Relaxed structures: P42/mnm SnO2(100) on R-3m KErS2(10-11)

4 cells of SnO2(100) on 2 of KErS2(10-11), with [012] along [01-1-1]; the film is strained by +0.8% and −4.6% in the plane and +2.5% along its normal. The learned potential PET-MAD placed the film on the substrate, for up to three pairs of terminations. DFT then relaxed up to 6 Å on each side of the interface, with the rest of the substrate held and the rest of the film rigid, and the same atoms of each slab alone.

The interface (12 Er, 12 K, 64 O, 24 S and 32 Sn atoms), relaxed in r2SCAN+rVV10:
144
Lattice="-1.9898 7.3561 0 -7.9591 0 0 0 0 53.76" pbc="T T F"
K -5.994 4.321 6.653
S -4.008 6.44 7.545
S -7.93 6.509 7.494
Er -7.973 0.438 8.582
Er -3.966 0.506 8.625
S -5.988 2.306 9.304
S -1.972 2.246 9.365
K -7.998 4.579 10.067
K -3.941 4.561 10.09
S -5.98 6.884 11.08
S -1.979 6.885 11.071
Er -1.986 1.25 11.91
Er -5.971 1.268 11.904
S -7.959 2.886 12.848
S -3.979 2.886 12.848
K -5.969 5.203 13.644
K -1.99 5.203 13.644
S -5.969 0.165 14.441
S -1.99 0.165 14.441
Er -7.959 1.794 15.346
Er -3.979 1.794 15.346
S -5.969 3.424 16.252
S -1.99 3.424 16.252
K -7.959 5.741 17.048
K -3.979 5.741 17.048
S -7.959 0.703 17.845
S -3.979 0.703 17.845
Er -5.969 2.333 18.75
Er -1.99 2.333 18.75
S -7.959 3.962 19.656
S -3.98 3.962 19.656
K -5.969 6.28 20.452
K -1.99 6.28 20.452
S -5.969 1.241 21.249
S -1.99 1.241 21.249
Er -7.962 2.857 22.201
Er -3.98 2.852 22.202
S -5.958 4.414 23.182
S -1.982 4.457 23.238
K -3.896 6.777 23.549
K -8 6.787 23.866
S -3.905 1.662 24.541
S -8.134 1.615 24.668
Er -6.045 2.924 25.623
Er -1.876 3.401 25.801
K -5.241 6.585 26.137
S -7.628 4.99 26.295
S -4.127 3.974 27.065
O -3.302 6.754 27.705
O -6.65 2.381 27.765
O -3.975 0.733 27.929
O -1.513 3.97 28.088
Sn -7.51 3.984 28.722
Sn -4.874 2.29 28.824
Sn -2.048 5.775 28.896
Sn -2.376 0.438 29.081
O -8.096 5.783 29.62
O -5.688 3.925 29.777
O -3.077 2.125 29.903
O -0.575 0.174 29.969
O -5.818 1.182 30.353
O -8.316 3.004 30.392
O -2.937 4.832 30.429
O -5.358 6.623 30.385
Sn -7.634 1.35 31.34
Sn -4.76 4.945 31.348
Sn -7.205 6.839 31.256
Sn -2.178 3.179 31.362
O -6.578 5.169 32.223
O -1.508 1.51 32.288
O -4.028 3.325 32.273
O -8.976 7.007 32.254
O -4.279 0.569 32.799
O -6.752 2.426 32.829
O -1.291 4.26 32.832
O -3.799 6.074 32.828
Sn -2.458 0.403 33.754
Sn -4.945 2.243 33.754
Sn -7.432 4.082 33.754
Sn -1.96 5.92 33.754
O -0.638 0.234 34.689
O -3.126 2.073 34.689
O -5.613 3.912 34.689
O -8.1 5.751 34.689
O -5.86 1.154 35.255
O -8.348 2.993 35.255
O -2.876 4.832 35.255
O -5.363 6.671 35.255
Sn -7.68 1.322 36.189
Sn -2.208 3.161 36.189
Sn -4.696 5 36.189
Sn -7.183 6.839 36.189
O -1.542 1.49 37.123
O -4.029 3.329 37.123
O -6.516 5.168 37.123
O -9.003 7.007 37.123
O -4.278 0.571 37.69
O -6.765 2.41 37.69
O -1.293 4.249 37.69
O -3.78 6.088 37.69
Sn -2.458 0.403 38.624
Sn -4.945 2.243 38.624
Sn -7.432 4.082 38.624
Sn -1.96 5.92 38.624
O -0.638 0.234 39.559
O -3.126 2.073 39.559
O -5.613 3.912 39.559
O -8.1 5.751 39.559
O -5.86 1.154 40.124
O -8.348 2.993 40.124
O -2.876 4.832 40.124
O -5.363 6.671 40.124
Sn -7.68 1.322 41.059
Sn -2.208 3.161 41.059
Sn -4.696 5 41.059
Sn -7.183 6.839 41.059
O -1.554 1.476 41.966
O -4.041 3.316 41.966
O -6.528 5.154 41.966
O -9.015 6.994 41.966
O -4.291 0.553 42.588
O -6.779 2.392 42.588
O -1.307 4.231 42.588
O -3.794 6.07 42.588
Sn -2.452 0.41 43.489
Sn -4.939 2.249 43.489
Sn -7.427 4.088 43.489
Sn -1.955 5.927 43.489
O -0.59 0.298 44.36
O -3.078 2.137 44.36
O -5.565 3.976 44.36
O -8.052 5.815 44.36
O -5.761 1.266 45.094
O -8.248 3.105 45.094
O -2.776 4.944 45.094
O -5.263 6.783 45.094
Sn -7.7 1.285 45.931
Sn -2.229 3.124 45.931
Sn -4.716 4.963 45.931
Sn -7.203 6.802 45.931
O -1.365 1.699 46.983
O -3.853 3.538 46.983
O -6.34 5.377 46.983
O -8.827 7.216 46.983

The slab of R-3m KErS2(10-11) alone (12 Er, 12 K and 24 S atoms), relaxed in r2SCAN+rVV10:
48
Lattice="-1.9898 7.3561 0 -7.9591 0 0 0 0 34.56" pbc="T T F"
K -5.994 4.321 6.883
S -7.93 6.509 7.723
S -4.008 6.44 7.774
Er -7.973 0.438 8.812
Er -3.966 0.506 8.855
S -5.988 2.306 9.534
S -1.972 2.246 9.595
K -7.998 4.579 10.296
K -3.941 4.561 10.319
S -5.98 6.884 11.31
S -1.979 6.885 11.301
Er -1.986 1.25 12.14
Er -5.971 1.268 12.133
S -7.959 2.886 13.077
S -3.979 2.886 13.077
K -5.969 5.203 13.874
K -1.99 5.203 13.874
S -5.969 0.165 14.671
S -1.99 0.165 14.671
Er -7.959 1.794 15.576
Er -3.979 1.794 15.576
S -5.969 3.424 16.481
S -1.99 3.424 16.481
K -7.959 5.741 17.278
K -3.979 5.741 17.278
S -7.959 0.703 18.075
S -3.979 0.703 18.075
Er -5.969 2.333 18.98
Er -1.99 2.333 18.98
S -7.959 3.962 19.886
S -3.98 3.962 19.886
K -5.969 6.28 20.682
K -1.99 6.28 20.682
S -5.969 1.241 21.479
S -1.99 1.241 21.479
Er -3.978 2.845 22.38
Er -7.961 2.861 22.379
S -5.957 4.556 23.205
S -2.001 4.556 23.214
K -8.003 6.9 24.212
K -3.935 6.887 24.229
S -7.976 1.876 24.901
S -3.965 1.814 24.966
Er -5.983 3.594 25.617
Er -1.975 3.648 25.652
S -4.007 4.923 26.737
S -7.931 4.972 26.708
K -5.95 7.099 27.627

The strained slab of P42/mnm SnO2(100) alone (64 O and 32 Sn atoms), relaxed in r2SCAN+rVV10:
96
Lattice="-1.9898 7.3561 0 -7.9591 0 0 0 0 33.6" pbc="T T F"
O -4.126 0.803 7.234
O -6.613 2.642 7.234
O -9.1 4.481 7.234
O -3.628 6.32 7.234
Sn -2.496 0.393 8.283
Sn -4.984 2.232 8.283
Sn -7.471 4.071 8.283
Sn -1.999 5.91 8.283
O -0.55 0.377 9.117
O -3.037 2.216 9.117
O -5.524 4.056 9.117
O -8.011 5.894 9.117
O -8.312 3.085 9.85
O -5.824 1.246 9.85
O -2.84 4.924 9.85
O -5.327 6.763 9.85
Sn -7.688 1.356 10.72
Sn -2.216 3.196 10.72
Sn -4.703 5.034 10.72
Sn -7.191 6.873 10.72
O -1.566 1.502 11.625
O -4.053 3.342 11.625
O -6.541 5.181 11.625
O -9.028 7.02 11.625
O -4.302 0.586 12.24
O -6.79 2.425 12.24
O -1.318 4.264 12.24
O -3.805 6.103 12.24
Sn -2.47 0.432 13.148
Sn -4.957 2.271 13.148
Sn -7.444 4.11 13.148
Sn -1.972 5.949 13.148
O -0.65 0.262 14.083
O -3.138 2.101 14.083
O -5.625 3.94 14.083
O -8.112 5.779 14.083
O -5.872 1.182 14.649
O -8.36 3.021 14.649
O -2.888 4.86 14.649
O -5.375 6.699 14.649
Sn -7.692 1.35 15.583
Sn -2.22 3.189 15.583
Sn -4.708 5.029 15.583
Sn -7.195 6.867 15.583
O -1.554 1.519 16.517
O -4.041 3.358 16.517
O -6.528 5.197 16.517
O -9.015 7.036 16.517
O -4.29 0.599 17.084
O -6.777 2.438 17.084
O -1.305 4.277 17.084
O -3.792 6.116 17.084
Sn -2.47 0.432 18.017
Sn -4.957 2.271 18.017
Sn -7.444 4.11 18.017
Sn -1.972 5.949 18.017
O -0.65 0.262 18.953
O -3.138 2.101 18.953
O -5.625 3.94 18.953
O -8.112 5.779 18.953
O -5.872 1.182 19.518
O -8.36 3.021 19.518
O -2.888 4.86 19.518
O -5.375 6.699 19.518
Sn -7.692 1.35 20.453
Sn -2.22 3.189 20.453
Sn -4.708 5.029 20.453
Sn -7.195 6.867 20.453
O -1.566 1.505 21.36
O -4.053 3.344 21.36
O -6.54 5.183 21.36
O -9.027 7.022 21.36
O -4.303 0.581 21.982
O -6.791 2.42 21.982
O -1.319 4.259 21.982
O -3.806 6.098 21.982
Sn -2.464 0.439 22.883
Sn -4.951 2.278 22.883
Sn -7.439 4.117 22.883
Sn -1.967 5.956 22.883
O -0.602 0.326 23.754
O -3.09 2.165 23.754
O -5.577 4.004 23.754
O -8.064 5.843 23.754
O -5.773 1.294 24.488
O -8.26 3.133 24.488
O -2.788 4.972 24.488
O -5.275 6.811 24.488
Sn -7.713 1.313 25.324
Sn -2.241 3.152 25.324
Sn -4.728 4.991 25.324
Sn -7.215 6.83 25.324
O -1.377 1.727 26.377
O -3.865 3.566 26.377
O -6.352 5.405 26.377
O -8.839 7.245 26.377
